Relaxed surfaces of NiTa2O6 (P42/mnm)

Miller indices refer to the conventional cell with roughly a = 4.7 Å, c = 9.2 Å. A slab's termination, or an adsorbate's site, needn't be the most stable one. Unless it was free, the lattice is the bulk crystal's, which may come from another functional.

A (111) slab (16 Ni, 96 O and 32 Ta atoms), relaxed in r2SCAN+U:
144
Lattice="10.2687 0 0 4.3581 12.6497 0 0 0 27.4603" pbc="T T F"
O 9.73 0.252 6.824
O 11.469 5.919 7.137
O 6.606 8.194 7.839
O 4.452 2.03 7.87
O 4.01 7.321 7.901
O 10.739 10.325 8.031
O 8.471 4.192 8.131
Ni 9.956 5.351 8.213
O 5.567 10.719 8.17
Ta 4.765 12.487 8.2
O 2.085 0.766 8.3
Ta 2.591 6.122 8.251
O 3.509 4.477 8.404
Ta 4.95 8.905 8.641
O 9.352 7.169 8.722
O 7.249 1.015 8.765
Ta 2.821 2.54 8.765
Ni 7.364 11.53 9.147
O 11.393 3.321 9.212
Ta 5.625 1.467 9.319
Ni 5.217 5.173 9.264
Ta 7.746 7.851 9.321
O 3.317 9.535 9.351
O 8.289 9.766 9.421
O 9.157 12.326 9.395
O 6.098 3.451 9.547
O 6.957 6.017 9.551
Ta 10.145 10.567 9.626
Ta 7.86 4.209 9.837
O 9.885 0.099 9.88
O 12.158 6.459 9.913
O 5.782 8.527 10.229
O 3.621 2.21 10.336
O 9.683 5.089 10.388
O 11.002 8.966 10.543
O 11.79 11.387 10.524
Ni 8.094 0.706 10.596
O 8.834 2.677 10.595
Ni 10.274 7.071 10.635
O 6.621 11.837 10.95
O 4.443 5.555 11.004
Ta 12.685 9.781 11.112
Ta 10.59 3.44 11.152
O 6.217 1.317 11.257
O 8.414 7.683 11.254
O 1.105 1.708 11.539
O 2.021 4.304 11.63
O 4.174 10.615 11.644
O 3.27 8.029 11.65
Ta 4.815 12.447 11.797
O 7.184 4.614 11.884
Ta 2.688 6.178 11.881
O 9.311 10.92 11.888
Ni 5.118 8.827 12.148
Ni 2.952 2.507 12.218
O 9.041 0.414 12.441
O 11.207 6.725 12.438
Ta 5.557 5.156 12.634
Ta 7.709 11.477 12.576
O 3.921 0.732 12.735
O 4.83 3.303 12.693
O 6.112 7.067 12.718
O 6.969 9.623 12.691
O 9.987 3.692 12.985
O 12.121 9.989 13.008
Ta 5.669 1.558 13.088
Ta 7.857 7.914 13.083
O 3.675 5.812 13.423
O 5.813 12.168 13.364
O 7.415 2.326 13.703
Ni 8.112 4.286 13.737
O 8.764 6.255 13.744
O 9.596 8.647 13.715
Ni 10.248 10.616 13.722
O 10.945 12.576 13.756
O 4.416 9.091 14.036
O 2.278 2.734 14.096
Ta 8.332 0.695 14.371
Ta 10.503 6.988 14.377
O 6.239 4.914 14.451
O 8.373 11.211 14.474
O 10.081 1.521 14.724
O 12.248 7.835 14.741
O 11.391 5.279 14.768
Ta 12.803 9.746 14.824
O 13.53 11.599 14.766
Ta 10.651 3.425 14.884
O 4.961 1.838 15.018
O 7.152 8.177 15.021
Ni 5.139 12.395 15.241
Ni 2.973 6.076 15.312
O 9.048 3.983 15.57
Ta 5.403 8.725 15.579
O 11.176 10.288 15.575
Ta 3.276 2.456 15.662
O 3.917 4.287 15.815
O 4.821 6.873 15.81
O 6.07 10.599 15.829
O 2.628 0.545 15.92
O 7.784 0.935 16.202
O 9.945 7.219 16.205
Ta 5.675 5.122 16.347
Ta 7.77 11.463 16.308
O 1.47 3.066 16.51
O 3.648 9.347 16.455
Ni 8.086 7.831 16.824
Ni 5.908 1.546 16.864
O 6.571 3.515 16.935
O 7.358 5.936 16.916
O 9.526 12.226 16.865
O 0.112 0.042 17.124
O 8.676 9.814 17.071
O 2.309 6.375 17.23
O 6.202 8.443 17.546
O 4.116 2.153 17.58
Ta 10.5 10.693 17.622
Ta 8.214 4.335 17.833
O 11.403 8.885 17.908
O 12.261 11.452 17.912
O 10.071 5.136 18.039
Ta 8.377 0.786 18.141
O 9.204 2.576 18.063
O 4.773 5.365 18.107
Ta 10.614 7.051 18.138
Ni 13.143 9.73 18.194
O 6.966 11.58 18.247
Ni 10.997 3.373 18.313
O 6.752 1.238 18.694
O 9.007 7.732 18.736
Ta 5.268 12.36 18.694
Ta 3.141 5.995 18.818
O 4.582 10.423 19.056
O 1.648 1.484 19.16
Ta 5.5 8.778 19.209
Ni 8.403 9.552 19.245
Ta 3.326 2.412 19.259
O 2.524 4.181 19.289
O 9.89 10.709 19.328
O 7.619 4.575 19.428
O 9.548 0.221 19.59
O 11.754 6.706 19.621
O 4.083 7.577 19.56
O 6.891 8.982 20.322
O 4.272 1.997 20.635
